Relaxed structures from a DFT study of Ge on Sn's site in free-standing monolayer SnSe (puckered)

They can include metastable forms and reference structures, such as a clean host or a free molecule. Learned potentials proposed many of the starting structures, and made any amorphous part.

A slab (GeSe50Sn49, charge +2), relaxed in r2SCAN+rVV10:
100
Lattice="20.8404 0 0 0 22.4615 0 0 0 19" pbc="T T F"
Se 2.087 2.636 7.758
Sn 4.235 22.323 7.858
Sn 20.664 4.691 7.993
Sn 8.38 0.007 8.142
Sn 16.565 4.531 8.097
Sn 8.394 4.588 8.121
Sn 4.151 9.047 8.145
Sn 20.822 9.045 8.14
Sn 16.608 9.056 8.143
Sn 0.033 0.09 8.153
Sn 16.688 0.051 8.224
Sn 12.492 4.493 8.151
Sn 4.187 4.56 8.169
Sn 8.333 9.009 8.243
Sn 12.509 9.049 8.211
Sn 4.162 13.488 8.204
Sn 8.318 13.507 8.24
Sn 20.827 13.49 8.196
Sn 4.165 17.913 8.15
Sn 20.822 17.944 8.187
Sn 8.355 17.971 8.236
Sn 12.521 22.458 8.2
Se 6.286 2.736 8.32
Se 18.726 2.723 8.332
Se 2.09 7.145 8.334
Se 18.708 7.174 8.345
Sn 12.46 13.486 8.31
Sn 16.683 13.506 8.266
Sn 12.52 18.008 8.291
Sn 16.662 17.977 8.309
Se 2.069 20.631 8.338
Se 14.558 2.615 8.443
Se 10.404 2.655 8.448
Se 6.174 7.093 8.439
Se 6.277 20.562 8.383
Se 10.434 7.188 8.472
Se 14.57 7.158 8.469
Se 2.062 11.624 8.459
Se 6.272 11.638 8.497
Se 10.356 11.553 8.527
Se 18.76 11.595 8.491
Se 14.56 11.666 8.513
Se 2.068 16.081 8.472
Se 6.257 16.09 8.491
Se 18.724 16.107 8.531
Se 10.418 20.585 8.489
Se 14.627 20.637 8.539
Se 10.448 16.145 8.576
Se 14.591 16.091 8.58
Se 18.846 20.711 8.597
Ge 2.392 2.159 10.045
Se 4.121 0.543 10.518
Se 20.735 4.962 10.668
Se 8.297 0.428 10.803
Se 0.453 0.968 10.797
Se 12.513 4.879 10.828
Se 16.666 4.864 10.785
Se 8.34 4.979 10.815
Se 0.037 9.276 10.838
Se 4.142 9.414 10.822
Se 16.669 9.375 10.825
Se 4.142 18.368 10.814
Se 12.486 0.397 10.87
Se 16.743 0.503 10.876
Se 3.456 4.163 10.859
Se 12.515 9.395 10.906
Se 4.157 13.835 10.881
Se 8.333 13.888 10.916
Se 20.832 13.855 10.873
Se 0.032 18.356 10.858
Se 8.293 18.394 10.914
Sn 6.302 2.383 10.986
Sn 18.712 2.541 11.02
Sn 1.939 6.751 10.982
Sn 18.686 6.819 11.032
Se 8.21 9.241 10.957
Se 12.45 13.806 10.998
Se 16.688 13.839 10.953
Se 12.53 18.421 10.958
Se 16.709 18.403 10.986
Sn 2.099 20.236 11.034
Sn 10.42 2.26 11.12
Sn 14.585 2.273 11.131
Sn 14.568 6.745 11.131
Sn 10.491 6.77 11.141
Sn 6.444 6.987 11.093
Sn 2.065 11.25 11.133
Sn 6.236 20.222 11.065
Sn 10.466 11.245 11.181
Sn 18.771 11.193 11.15
Sn 6.174 11.27 11.169
Sn 14.619 11.256 11.183
Sn 2.07 15.714 11.154
Sn 6.233 15.726 11.169
Sn 10.395 15.74 11.242
Sn 14.587 15.677 11.242
Sn 18.776 15.719 11.203
Sn 18.789 20.203 11.236
Sn 10.425 20.268 11.173
Sn 14.601 20.296 11.216

A slab (GeSe50Sn49, charge +2), relaxed in r2SCAN+rVV10:
100
Lattice="20.8404 0 0 0 22.4615 0 0 0 19" pbc="T T F"
Sn 0.007 9.026 7.949
Sn 0.011 4.52 8.004
Sn 4.18 4.521 8.006
Sn 8.345 4.52 8.026
Sn 12.512 4.511 8.04
Sn 16.679 4.517 8.018
Sn 4.177 9.024 7.952
Sn 8.345 9.02 7.963
Sn 12.512 9.023 7.97
Sn 16.681 9.019 7.956
Sn 0.008 13.546 8.008
Sn 4.182 13.547 8.016
Sn 12.512 13.548 8.034
Sn 16.676 13.55 8.026
Sn 8.35 13.55 8.032
Sn 0.019 0.034 8.065
Sn 4.167 0.033 8.066
Sn 0.007 18.033 8.124
Sn 4.183 18.04 8.131
Sn 8.343 0.063 8.159
Sn 12.515 0.059 8.161
Sn 16.687 0.062 8.153
Se 2.096 2.624 8.221
Se 6.259 2.638 8.246
Se 18.769 2.639 8.239
Se 2.093 7.145 8.151
Se 6.26 7.138 8.174
Se 10.43 7.139 8.182
Se 14.596 7.138 8.176
Se 18.769 7.139 8.162
Se 2.097 11.662 8.169
Se 6.269 11.661 8.18
Se 10.434 11.661 8.2
Se 14.59 11.661 8.196
Se 18.76 11.66 8.17
Sn 8.347 18.057 8.158
Sn 12.512 18.068 8.185
Sn 16.678 18.052 8.154
Se 10.426 2.632 8.283
Se 14.599 2.631 8.279
Se 2.097 16.15 8.266
Se 6.271 16.157 8.288
Se 10.428 16.174 8.312
Se 14.593 16.172 8.31
Se 18.756 16.151 8.279
Se 2.094 20.601 8.294
Se 6.252 20.632 8.336
Se 18.777 20.631 8.326
Se 10.426 20.631 8.354
Se 14.6 20.631 8.352
Se 0.012 9.386 10.642
Se 4.172 9.386 10.645
Se 16.685 9.386 10.648
Se 0.122 0.502 10.719
Se 4.066 0.498 10.719
Ge 2.094 2.232 10.709
Se 0.02 4.9 10.681
Se 4.164 4.899 10.683
Se 8.335 4.912 10.704
Se 12.514 4.917 10.715
Se 16.695 4.909 10.697
Se 8.342 9.384 10.655
Se 12.516 9.382 10.663
Se 0.011 13.867 10.701
Se 4.179 13.87 10.707
Se 8.345 13.871 10.725
Se 12.51 13.876 10.728
Se 16.682 13.869 10.719
Se 8.313 0.444 10.82
Se 12.515 0.434 10.826
Se 16.716 0.443 10.814
Sn 2.094 6.786 10.827
Sn 6.235 6.79 10.847
Sn 18.789 6.789 10.837
Sn 2.091 11.278 10.837
Sn 6.258 11.272 10.845
Sn 18.766 11.276 10.835
Se 0.014 18.368 10.795
Se 4.173 18.373 10.804
Se 8.326 18.404 10.836
Se 16.702 18.401 10.83
Sn 6.197 2.334 10.937
Sn 18.829 2.339 10.933
Sn 10.421 6.801 10.858
Sn 14.605 6.801 10.85
Sn 10.427 11.268 10.865
Sn 14.604 11.272 10.861
Sn 2.094 15.753 10.946
Se 12.512 18.4 10.857
Sn 10.414 2.317 10.979
Sn 14.618 2.315 10.975
Sn 14.596 15.748 10.981
Sn 18.771 15.75 10.955
Sn 6.257 15.752 10.965
Sn 10.428 15.752 10.984
Sn 2.093 20.264 10.997
Sn 6.248 20.268 11.028
Sn 14.607 20.283 11.05
Sn 18.784 20.265 11.018
Sn 10.424 20.285 11.051

A slab (GeSe50Sn49, charge +2), relaxed in r2SCAN+rVV10:
100
Lattice="20.8404 0 0 0 22.4615 0 0 0 19" pbc="T T F"
Sn 0.014 0.034 7.913
Sn 4.161 0.036 7.92
Sn 8.333 0.064 7.99
Sn 12.507 0.056 7.996
Sn 16.68 0.063 7.985
Sn -0.001 17.975 7.983
Sn 4.175 17.974 7.981
Sn 8.342 17.994 8.011
Sn 12.506 18.005 8.024
Sn 16.671 17.994 8.011
Sn 0.005 4.572 8.112
Sn 4.17 4.572 8.116
Sn 8.339 4.569 8.128
Sn 12.506 4.567 8.136
Sn 16.673 4.57 8.125
Sn -0.001 13.499 8.133
Sn 4.175 13.499 8.133
Se 2.087 20.602 8.114
Se 2.087 2.661 8.202
Se 6.251 2.684 8.234
Se 18.763 2.685 8.227
Sn 0.003 9.045 8.214
Sn 4.171 9.045 8.216
Sn 8.338 9.044 8.224
Sn 12.506 9.048 8.247
Sn 16.675 9.044 8.223
Sn 8.343 13.505 8.151
Sn 12.506 13.505 8.152
Sn 16.67 13.505 8.152
Se 2.087 16.099 8.231
Se 6.264 16.102 8.247
Se 18.75 16.103 8.247
Se 6.241 20.639 8.165
Se 10.416 20.634 8.177
Se 14.597 20.635 8.175
Se 18.771 20.637 8.159
Se 10.422 2.677 8.261
Se 14.591 2.678 8.259
Se 10.421 16.125 8.281
Se 14.592 16.123 8.28
Se 2.087 7.158 8.371
Se 6.254 7.151 8.374
Se 10.424 7.152 8.385
Se 14.589 7.152 8.385
Se 18.759 7.152 8.372
Se 2.087 11.618 8.372
Se 6.262 11.618 8.38
Se 10.429 11.617 8.393
Se 14.584 11.619 8.393
Se 18.752 11.619 8.38
Se 0.113 0.449 10.598
Se 4.057 0.45 10.605
Se 8.309 0.397 10.681
Se 12.508 0.387 10.69
Se 16.707 0.398 10.676
Ge 2.084 2.18 10.662
Se 0.007 18.386 10.666
Se 4.164 18.385 10.664
Se 8.317 18.416 10.696
Se 12.508 18.416 10.704
Se 16.697 18.416 10.696
Se 0.015 4.847 10.795
Se 4.159 4.846 10.799
Se 8.327 4.858 10.812
Se 12.507 4.868 10.82
Se 16.688 4.857 10.809
Se 0.002 13.912 10.801
Se 4.17 13.912 10.801
Se 8.34 13.916 10.819
Se 12.507 13.923 10.821
Se 16.674 13.916 10.82
Sn 2.087 20.283 10.794
Sn 6.239 20.29 10.832
Sn 10.416 20.307 10.848
Sn 14.598 20.308 10.846
Sn 18.774 20.292 10.827
Sn 6.194 2.29 10.906
Sn 10.405 2.267 10.931
Sn 14.608 2.268 10.929
Sn 18.819 2.29 10.898
Se 0.003 9.39 10.884
Se 4.171 9.39 10.886
Se 8.337 9.391 10.894
Se 12.507 9.384 10.916
Se 16.677 9.391 10.892
Sn 2.086 15.802 10.918
Sn 6.252 15.803 10.931
Sn 18.761 15.804 10.931
Sn 10.424 15.805 10.963
Sn 14.59 15.806 10.962
Sn 2.086 6.725 11.056
Sn 6.227 6.728 11.058
Sn 10.414 6.741 11.069
Sn 14.6 6.741 11.069
Sn 18.787 6.727 11.056
Sn 2.086 11.273 11.067
Sn 6.251 11.273 11.074
Sn 10.419 11.27 11.087
Sn 14.597 11.27 11.087
Sn 18.762 11.274 11.074

A slab (GeSe50Sn49), relaxed in r2SCAN+rVV10:
100
Lattice="20.8404 0 0 0 22.4615 0 0 0 19" pbc="T T F"
Sn 0.012 0.017 7.987
Sn 4.158 0.014 7.985
Sn 4.166 4.526 8.049
Sn 4.172 17.983 8.043
Sn 20.837 17.983 8.042
Sn 8.332 0.044 8.056
Sn 12.505 0.037 8.065
Sn 16.678 0.045 8.057
Sn 0.003 4.529 8.053
Sn 8.336 4.524 8.059
Sn 12.505 4.523 8.076
Sn 16.674 4.525 8.062
Sn 0.002 9.015 8.074
Sn 4.167 9.014 8.072
Sn 8.334 9.01 8.084
Sn 12.505 9.011 8.093
Sn 16.675 9.012 8.086
Sn 4.173 13.502 8.071
Sn 8.342 13.506 8.085
Sn 12.505 13.506 8.095
Sn 16.667 13.507 8.086
Sn 20.837 13.503 8.072
Sn 8.338 18.004 8.075
Sn 12.505 18.019 8.087
Sn 16.672 18.006 8.076
Se 2.084 2.643 8.261
Se 6.245 2.661 8.292
Se 10.419 2.658 8.322
Se 14.59 2.657 8.323
Se 18.763 2.663 8.294
Se 6.249 7.147 8.329
Se 10.419 7.144 8.341
Se 14.59 7.146 8.342
Se 18.761 7.146 8.33
Se 2.084 7.155 8.33
Se 2.084 11.643 8.331
Se 6.26 11.642 8.339
Se 18.749 11.643 8.339
Se 2.084 16.125 8.312
Se 6.262 16.129 8.326
Se 18.746 16.129 8.328
Se 10.421 16.152 8.347
Se 14.589 16.153 8.349
Se 2.084 20.607 8.271
Se 6.24 20.64 8.306
Se 10.414 20.638 8.326
Se 14.595 20.638 8.327
Se 18.77 20.642 8.307
Se 10.427 11.641 8.351
Se 14.582 11.639 8.351
Se 0.107 0.476 10.642
Se 4.062 0.474 10.64
Se 8.306 0.425 10.719
Se 12.504 0.415 10.73
Se 16.702 0.424 10.72
Ge 2.086 2.185 10.721
Se 0.013 4.875 10.722
Se 4.155 4.875 10.717
Se 8.323 4.884 10.728
Se 12.505 4.894 10.744
Se 16.685 4.886 10.731
Se 0.001 9.395 10.74
Se 4.169 9.394 10.738
Se 8.335 9.389 10.749
Se 0 13.892 10.736
Se 4.169 13.891 10.735
Se 0.004 18.382 10.703
Se 4.165 18.382 10.704
Se 8.318 18.409 10.741
Se 16.691 18.41 10.742
Se 12.504 9.383 10.76
Se 16.675 9.39 10.752
Se 8.341 13.895 10.75
Se 12.505 13.902 10.76
Se 16.668 13.895 10.751
Se 12.504 18.411 10.75
Sn 2.085 20.254 10.948
Sn 6.194 2.293 10.958
Sn 10.404 2.274 10.988
Sn 14.605 2.274 10.989
Sn 18.814 2.293 10.96
Sn 2.085 6.737 10.994
Sn 6.226 6.738 10.992
Sn 18.784 6.74 10.994
Sn 10.411 6.751 11.004
Sn 14.598 6.753 11.005
Sn 10.417 11.248 11.015
Sn 14.591 11.248 11.015
Sn 2.085 11.258 10.998
Sn 6.251 11.254 11.005
Sn 18.759 11.256 11.005
Sn 2.084 15.757 10.983
Sn 6.251 15.757 10.994
Sn 10.421 15.762 11.011
Sn 14.588 15.763 11.013
Sn 18.758 15.757 10.995
Sn 6.236 20.258 10.97
Sn 10.414 20.274 10.994
Sn 14.596 20.275 10.995
Sn 18.776 20.258 10.97

A slab (GeSe50Sn49, charge +1, net moment 1 μB), relaxed in r2SCAN+rVV10:
100
Lattice="20.8404 0 0 0 22.4615 0 0 0 19" pbc="T T F"
Sn 0.011 0.036 7.961
Sn 4.159 0.036 7.96
Sn 8.333 0.064 8.035
Sn 12.505 0.055 8.046
Sn 16.677 0.064 8.036
Sn 4.173 13.493 8.043
Sn 20.836 13.493 8.045
Sn 4.173 17.982 7.97
Sn 8.341 18.004 8.008
Sn 12.505 18.019 8.026
Sn 16.669 18.005 8.011
Sn 20.836 17.983 7.973
Sn 8.337 4.547 8.115
Sn 12.505 4.546 8.131
Sn 16.673 4.547 8.112
Sn 0.003 4.552 8.1
Sn 4.167 4.552 8.101
Sn 0.001 9.022 8.118
Sn 4.169 9.022 8.119
Sn 8.336 9.018 8.134
Sn 12.505 9.018 8.147
Sn 16.673 9.018 8.133
Sn 8.344 13.498 8.063
Sn 12.505 13.497 8.073
Sn 16.666 13.498 8.065
Se 2.085 2.652 8.239
Se 2.084 16.115 8.215
Se 6.264 16.118 8.232
Se 18.746 16.118 8.235
Se 2.085 20.612 8.178
Se 6.241 20.647 8.219
Se 10.415 20.642 8.245
Se 14.595 20.642 8.246
Se 18.769 20.647 8.221
Se 6.247 2.671 8.277
Se 10.42 2.665 8.31
Se 14.59 2.665 8.309
Se 18.763 2.671 8.275
Se 2.085 7.147 8.34
Se 6.251 7.14 8.347
Se 18.759 7.14 8.346
Se 2.085 11.624 8.303
Se 6.261 11.624 8.313
Se 10.428 11.623 8.332
Se 14.582 11.623 8.333
Se 18.748 11.625 8.314
Se 10.421 16.142 8.264
Se 14.589 16.142 8.266
Se 10.42 7.138 8.364
Se 14.59 7.138 8.362
Se 0.11 0.458 10.631
Se 4.059 0.457 10.63
Se 0.005 18.373 10.648
Se 4.164 18.372 10.645
Se 8.305 0.405 10.711
Se 12.505 0.397 10.724
Se 16.705 0.406 10.711
Ge 2.085 2.178 10.702
Se 0.001 13.899 10.714
Se 4.168 13.899 10.712
Se 8.339 13.903 10.732
Se 12.505 13.911 10.743
Se 16.671 13.903 10.735
Se 8.315 18.402 10.686
Se 12.505 18.403 10.701
Se 16.694 18.403 10.689
Se 0.014 4.866 10.774
Se 4.155 4.866 10.775
Se 8.323 4.874 10.789
Se 12.505 4.885 10.804
Se 16.687 4.875 10.787
Se 0.001 9.4 10.786
Se 4.168 9.4 10.786
Se 8.335 9.397 10.801
Se 12.505 9.389 10.815
Se 16.675 9.397 10.8
Sn 6.193 2.285 10.947
Sn 18.817 2.286 10.946
Sn 2.085 15.78 10.891
Sn 6.251 15.78 10.905
Sn 10.421 15.784 10.935
Sn 14.589 15.784 10.936
Sn 18.759 15.78 10.908
Sn 2.085 20.258 10.855
Sn 6.235 20.263 10.883
Sn 10.413 20.279 10.914
Sn 14.596 20.28 10.915
Sn 18.775 20.263 10.885
Sn 10.403 2.263 10.981
Sn 14.607 2.264 10.979
Sn 2.085 6.74 11.018
Sn 6.225 6.74 11.024
Sn 18.785 6.74 11.023
Sn 10.411 6.751 11.04
Sn 14.599 6.751 11.038
Sn 2.085 11.277 10.983
Sn 6.25 11.276 10.992
Sn 10.418 11.268 11.01
Sn 14.592 11.268 11.01
Sn 18.759 11.275 10.993

A slab (GeSe50Sn49, charge +1, net moment 1 μB), relaxed in r2SCAN+rVV10:
100
Lattice="20.8404 0 0 0 22.4615 0 0 0 19" pbc="T T F"
Sn 0.012 0.029 8.014
Sn 4.158 0.03 8.014
Sn 0 9.009 8.033
Sn 4.169 9.009 8.033
Sn 8.335 9.005 8.044
Sn 16.674 9.006 8.043
Sn 4.172 13.504 8.007
Sn 8.342 13.509 8.022
Sn 12.504 13.508 8.029
Sn 16.666 13.509 8.022
Sn 20.837 13.504 8.007
Sn 4.173 17.996 8.021
Sn 20.836 17.997 8.02
Sn 8.332 0.06 8.094
Sn 12.505 0.053 8.101
Sn 16.678 0.059 8.093
Sn 0.004 4.531 8.066
Sn 4.166 4.529 8.068
Sn 8.337 4.528 8.079
Sn 12.505 4.526 8.095
Sn 16.673 4.527 8.078
Sn 12.505 9.005 8.052
Sn 8.339 18.019 8.054
Sn 12.505 18.034 8.071
Sn 16.67 18.019 8.055
Se 2.084 11.634 8.237
Se 6.261 11.635 8.244
Se 18.748 11.635 8.244
Se 2.085 16.126 8.233
Se 2.084 20.607 8.243
Se 2.084 2.635 8.253
Se 10.419 2.647 8.313
Se 14.59 2.647 8.312
Se 6.248 2.652 8.281
Se 18.762 2.652 8.278
Se 2.084 7.139 8.274
Se 6.25 7.132 8.283
Se 10.419 7.13 8.294
Se 14.59 7.131 8.293
Se 18.759 7.132 8.282
Se 10.427 11.633 8.26
Se 14.581 11.633 8.26
Se 6.264 16.131 8.25
Se 18.746 16.131 8.25
Se 10.421 16.154 8.276
Se 14.588 16.154 8.276
Se 6.241 20.641 8.282
Se 10.415 20.639 8.303
Se 14.594 20.639 8.303
Se 18.768 20.641 8.281
Se 0.108 0.469 10.674
Se 4.06 0.468 10.674
Ge 2.085 2.186 10.726
Se 0.013 4.88 10.736
Se 4.156 4.88 10.738
Se 16.685 4.888 10.749
Se 0.001 9.395 10.707
Se 4.167 9.395 10.708
Se 8.335 9.393 10.717
Se 12.504 9.385 10.727
Se 16.674 9.392 10.717
Se 0 13.88 10.686
Se 4.169 13.88 10.686
Se 8.339 13.883 10.702
Se 12.505 13.89 10.709
Se 16.669 13.883 10.702
Se 0.005 18.363 10.693
Se 4.165 18.364 10.694
Se 8.318 18.394 10.732
Se 12.505 18.395 10.744
Se 16.692 18.394 10.732
Se 8.305 0.417 10.759
Se 12.505 0.409 10.769
Se 16.705 0.417 10.758
Se 8.324 4.887 10.75
Se 12.505 4.898 10.764
Sn 2.084 6.754 10.949
Sn 2.084 11.273 10.907
Sn 6.25 11.271 10.914
Sn 10.418 11.265 10.928
Sn 14.591 11.264 10.928
Sn 18.759 11.27 10.914
Sn 2.084 15.758 10.904
Sn 6.251 15.758 10.919
Sn 10.421 15.761 10.941
Sn 14.588 15.761 10.941
Sn 18.758 15.758 10.919
Sn 2.086 20.244 10.927
Sn 6.192 2.298 10.96
Sn 10.403 2.277 10.993
Sn 14.607 2.276 10.992
Sn 18.818 2.298 10.958
Sn 6.227 6.755 10.958
Sn 10.412 6.768 10.968
Sn 14.598 6.768 10.967
Sn 18.781 6.755 10.957
Sn 6.236 20.249 10.952
Sn 18.775 20.249 10.951
Sn 10.414 20.268 10.979
Sn 14.596 20.268 10.979

A slab (GeSe50Sn49, charge +2), relaxed in HSE06:
100
Lattice="20.9809 0 0 0 22.5508 0 0 0 19" pbc="T T F"
Se 2.14 2.629 7.777
Sn 4.271 22.423 7.873
Sn 16.669 4.574 8.134
Sn 20.782 4.76 8.055
Sn 8.438 0.019 8.177
Sn 12.608 0.019 8.226
Sn 0.05 0.105 8.173
Sn 12.569 4.528 8.176
Sn 4.191 4.55 8.228
Sn 8.438 4.629 8.171
Sn 4.19 9.101 8.191
Sn 8.396 9.071 8.25
Sn 12.59 9.107 8.226
Sn 16.721 9.111 8.163
Sn 20.976 9.099 8.173
Sn -0.002 13.561 8.219
Sn 4.194 13.564 8.23
Sn 4.2 18.003 8.176
Sn 20.972 18.041 8.215
Sn 8.417 18.057 8.248
Sn 16.806 0.074 8.253
Se 6.327 2.757 8.322
Se 18.85 2.769 8.309
Se 2.107 7.193 8.333
Se 18.847 7.209 8.31
Sn 8.381 13.579 8.255
Sn 12.567 13.569 8.298
Sn 16.808 13.58 8.274
Sn 12.613 18.095 8.301
Sn 16.786 18.067 8.311
Se 2.091 20.729 8.321
Se 14.653 2.644 8.408
Se 10.471 2.687 8.423
Se 6.248 7.168 8.436
Se 10.507 7.234 8.43
Se 14.671 7.207 8.426
Se 2.084 11.686 8.427
Se 14.675 11.73 8.449
Se 18.899 11.659 8.45
Se 2.088 16.167 8.442
Se 6.304 16.17 8.45
Se 6.331 20.65 8.361
Se 10.454 11.638 8.474
Se 6.314 11.702 8.457
Se 10.528 16.221 8.517
Se 14.705 16.175 8.53
Se 18.863 16.193 8.485
Se 10.493 20.682 8.452
Se 14.731 20.741 8.493
Se 18.98 20.819 8.587
Ge 2.416 2.147 10.065
Se 4.152 0.54 10.537
Se 20.858 5.02 10.727
Se 8.356 0.443 10.838
Se 0.47 0.987 10.812
Se 16.778 4.901 10.823
Se 16.783 9.438 10.84
Se 4.182 18.454 10.841
Se 12.569 0.412 10.897
Se 16.844 0.533 10.902
Se 3.44 4.137 10.907
Se 12.598 4.921 10.852
Se 8.405 5.024 10.861
Se 0.045 9.324 10.872
Se 4.18 9.474 10.865
Se 12.61 9.461 10.918
Se -0.001 13.933 10.897
Se 4.193 13.907 10.907
Se 8.398 13.962 10.929
Se 0.037 18.45 10.886
Se 8.366 18.468 10.927
Sn 6.334 2.393 10.983
Sn 18.812 2.579 10.992
Sn 1.922 6.823 10.977
Sn 18.802 6.882 11.004
Se 8.298 9.324 10.966
Se 12.555 13.882 10.989
Se 16.812 13.912 10.96
Se 12.621 18.508 10.967
Se 16.821 18.486 10.989
Sn 2.128 20.33 11.018
Sn 6.302 20.299 11.041
Sn 10.488 2.285 11.093
Sn 14.673 2.307 11.096
Sn 10.564 6.825 11.1
Sn 14.657 6.798 11.087
Sn 6.542 7.087 11.09
Sn 2.09 11.318 11.1
Sn 6.228 11.344 11.129
Sn 10.569 11.338 11.128
Sn 14.72 11.335 11.121
Sn 18.891 11.265 11.106
Sn 2.092 15.795 11.121
Sn 6.286 15.807 11.127
Sn 10.504 20.36 11.134
Sn 10.478 15.818 11.183
Sn 14.702 15.76 11.191
Sn 18.911 15.805 11.157
Sn 18.907 20.285 11.223
Sn 14.7 20.391 11.168

A slab (GeSe50Sn49), relaxed in HSE06:
100
Lattice="20.9809 0 0 0 22.5508 0 0 0 19" pbc="T T F"
Sn 0.014 0.019 8.023
Sn 4.184 0.017 8.017
Sn 8.388 0.043 8.09
Sn 12.589 0.037 8.099
Sn 16.791 0.044 8.092
Sn 0.003 4.546 8.084
Sn 4.193 4.544 8.083
Sn 8.393 4.545 8.092
Sn 12.59 4.541 8.108
Sn 16.786 4.543 8.094
Sn 8.39 9.048 8.117
Sn 12.588 9.048 8.125
Sn 16.787 9.049 8.118
Sn 0.001 9.053 8.108
Sn 4.195 9.054 8.108
Sn 4.2 13.557 8.107
Sn 8.397 13.562 8.12
Sn 12.588 13.561 8.127
Sn 16.779 13.561 8.121
Sn 20.977 13.558 8.108
Sn 4.2 18.055 8.078
Sn 8.394 18.076 8.108
Sn 12.589 18.091 8.121
Sn 16.784 18.078 8.109
Sn 20.978 18.055 8.078
Se 2.098 2.651 8.234
Se 2.098 20.688 8.237
Se 6.288 2.674 8.257
Se 10.489 2.668 8.288
Se 14.689 2.667 8.29
Se 18.889 2.674 8.259
Se 2.098 7.184 8.296
Se 6.289 7.175 8.298
Se 10.488 7.174 8.308
Se 14.688 7.175 8.308
Se 18.887 7.175 8.297
Se 2.098 11.688 8.302
Se 6.302 11.688 8.309
Se 10.497 11.687 8.319
Se 14.68 11.686 8.319
Se 18.875 11.689 8.309
Se 2.098 16.187 8.283
Se 6.304 16.191 8.296
Se 10.491 16.214 8.316
Se 14.687 16.215 8.317
Se 18.873 16.191 8.298
Se 6.281 20.721 8.274
Se 10.484 20.718 8.294
Se 14.693 20.718 8.294
Se 18.897 20.722 8.276
Se 0.113 0.483 10.675
Se 4.085 0.48 10.669
Ge 2.102 2.204 10.698
Se 0.005 18.454 10.738
Se 4.193 18.454 10.738
Se 8.361 0.427 10.751
Se 12.588 0.416 10.762
Se 16.816 0.425 10.753
Se 0.013 4.893 10.752
Se 4.182 4.893 10.75
Se 8.378 4.903 10.76
Se 12.589 4.914 10.774
Se 16.798 4.905 10.762
Se 0 9.431 10.774
Se 4.196 9.43 10.773
Se 8.391 9.426 10.782
Se 12.588 9.419 10.791
Se 16.786 9.426 10.783
Se -0.001 13.946 10.771
Se 4.197 13.945 10.77
Se 8.396 13.949 10.784
Se 16.78 13.949 10.784
Se 12.589 13.957 10.791
Se 8.374 18.482 10.772
Se 12.589 18.483 10.782
Se 16.805 18.483 10.773
Sn 6.236 2.306 10.921
Sn 18.943 2.304 10.923
Sn 2.099 20.336 10.912
Sn 6.279 20.337 10.937
Sn 18.901 20.34 10.938
Sn 10.474 2.283 10.953
Sn 14.705 2.282 10.954
Sn 2.097 6.767 10.958
Sn 6.267 6.766 10.96
Sn 10.481 6.779 10.97
Sn 14.696 6.78 10.97
Sn 18.909 6.767 10.96
Sn 2.098 11.302 10.967
Sn 6.292 11.3 10.974
Sn 10.487 11.294 10.983
Sn 14.689 11.293 10.983
Sn 18.884 11.301 10.974
Sn 2.098 15.82 10.953
Sn 6.293 15.82 10.963
Sn 10.491 15.825 10.979
Sn 14.686 15.825 10.98
Sn 18.884 15.82 10.964
Sn 10.484 20.356 10.961
Sn 14.695 20.356 10.961

A slab (GeSe50Sn49, charge -1, net moment 1 μB), relaxed in r2SCAN+rVV10:
100
Lattice="20.8404 0 0 0 22.4615 0 0 0 19" pbc="T T F"
Sn 0.028 0.028 8.005
Sn 4.147 0.048 8.007
Sn 12.51 0.02 8.049
Sn 8.315 0.047 8.054
Sn 16.704 0.045 8.06
Sn 8.318 4.535 8.055
Sn 12.507 4.511 8.055
Sn 16.694 4.525 8.057
Sn 0.017 4.565 8.078
Sn 4.138 4.555 8.064
Sn 0.008 9.047 8.095
Sn 4.152 9.044 8.091
Sn 8.313 9.017 8.076
Sn 12.504 9.008 8.068
Sn 16.693 9.02 8.08
Sn 0.001 13.523 8.084
Sn 4.161 13.524 8.086
Sn 8.323 13.513 8.075
Sn 12.507 13.503 8.071
Sn 16.685 13.513 8.077
Sn 0.018 18.003 8.065
Sn 4.166 18.002 8.063
Sn 8.318 18.007 8.068
Sn 12.508 18.008 8.067
Sn 16.699 18.008 8.073
Se 2.082 2.621 8.247
Se 6.235 2.658 8.264
Se 10.413 2.659 8.29
Se 14.595 2.651 8.29
Se 18.774 2.654 8.267
Se 2.081 7.144 8.325
Se 6.235 7.139 8.313
Se 10.409 7.148 8.309
Se 18.77 7.136 8.309
Se 14.592 7.151 8.306
Se 2.081 11.627 8.33
Se 6.249 11.635 8.331
Se 10.419 11.644 8.319
Se 14.588 11.638 8.318
Se 18.755 11.631 8.327
Se 2.092 16.11 8.323
Se 6.255 16.115 8.322
Se 10.416 16.147 8.318
Se 14.597 16.148 8.322
Se 18.759 16.115 8.329
Se 2.089 20.585 8.258
Se 6.233 20.632 8.289
Se 10.41 20.632 8.302
Se 14.604 20.63 8.304
Se 18.78 20.619 8.299
Se 8.317 0.414 10.715
Se 12.504 0.397 10.711
Se 16.694 0.414 10.72
Se 0.103 0.473 10.657
Se 4.073 0.471 10.66
Ge 2.091 2.183 10.713
Se 0.003 4.876 10.744
Se 4.158 4.88 10.733
Se 8.328 4.877 10.721
Se 12.502 4.882 10.719
Se 16.671 4.879 10.723
Se 8.344 9.379 10.738
Se 12.501 9.368 10.733
Se 16.661 9.38 10.743
Se 4.179 13.888 10.748
Se 8.353 13.88 10.738
Se 12.505 13.878 10.734
Se 16.654 13.881 10.74
Se 20.833 13.888 10.747
Se 0.003 18.381 10.723
Se 4.175 18.379 10.721
Se 8.331 18.389 10.732
Se 12.504 18.383 10.728
Se 16.683 18.395 10.737
Se 4.173 9.398 10.754
Se 20.831 9.4 10.758
Sn 6.225 2.305 10.926
Sn 18.796 2.3 10.93
Sn 2.088 20.252 10.932
Sn 6.263 20.26 10.948
Sn 10.424 2.293 10.953
Sn 14.59 2.293 10.953
Sn 2.084 6.738 10.987
Sn 6.249 6.754 10.974
Sn 10.423 6.779 10.969
Sn 14.581 6.779 10.967
Sn 18.755 6.75 10.972
Sn 2.084 11.26 10.995
Sn 6.275 11.262 10.994
Sn 10.433 11.274 10.981
Sn 14.573 11.273 10.98
Sn 18.731 11.262 10.992
Sn 2.088 15.751 10.988
Sn 6.277 15.757 10.986
Sn 10.436 15.78 10.979
Sn 14.573 15.782 10.983
Sn 18.733 15.753 10.992
Sn 10.43 20.284 10.966
Sn 14.583 20.283 10.968
Sn 18.759 20.262 10.958
